Relaxed crystal structures

MnGaGe (P4/nmm), relaxed in r2SCAN+rVV10:
{"group": "P4/nmm", "origin": 2, "cell": {"a": 3.956, "c": 5.898}, "sites": [["Mn", "2a", 0.75, 0.25, 0], ["Ge", "2c", 0.25, 0.25, 0.2825], ["Ga", "2c", 0.25, 0.25, 0.7024]]}

TiCrGe (P-62m), relaxed in r2SCAN+rVV10:
{"group": "P-62m", "cell": {"a": 6.618, "c": 3.535}, "sites": [["Ti", "3g", 0.5895, 0, 0.5], ["Cr", "3f", 0.2511, 0, 0], ["Ge", "2c", "1/3", "2/3", 0], ["Ge", "1b", 0, 0, 0.5]]}

Ti2NiBeGe2 (P-4m2), relaxed in r2SCAN+rVV10:
{"group": "P-4m2", "cell": {"a": 3.551, "c": 6.415}, "sites": [["Ni", "1a", 0, 0, 0], ["Be", "1b", 0.5, 0.5, 0], ["Ge", "2g", 0, 0.5, 0.2434], ["Ti", "2g", 0, 0.5, 0.6499]]}

TiBeGe (P4/nmm), relaxed in r2SCAN+rVV10:
{"group": "P4/nmm", "origin": 2, "cell": {"a": 3.553, "c": 6.295}, "sites": [["Ti", "2c", 0.25, 0.25, 0.3456], ["Be", "2a", 0.75, 0.25, 0], ["Ge", "2c", 0.25, 0.25, 0.7568]]}

Ti3Fe2BeGe3 (Pmmn), relaxed in r2SCAN+rVV10:
{"group": "Pmmn", "origin": 1, "cell": {"a": 10.763, "b": 3.519, "c": 6.63}, "sites": [["Be", "2a", 0, 0, 0.0034], ["Fe", "4f", 0.3385, 0, -0.0051], ["Ge", "2b", 0, 0.5, 0.2601], ["Ge", "4f", 0.1659, 0, 0.7482], ["Ti", "2b", 0, 0.5, 0.6522], ["Ti", "4f", 0.1679, 0, 0.3548]]}
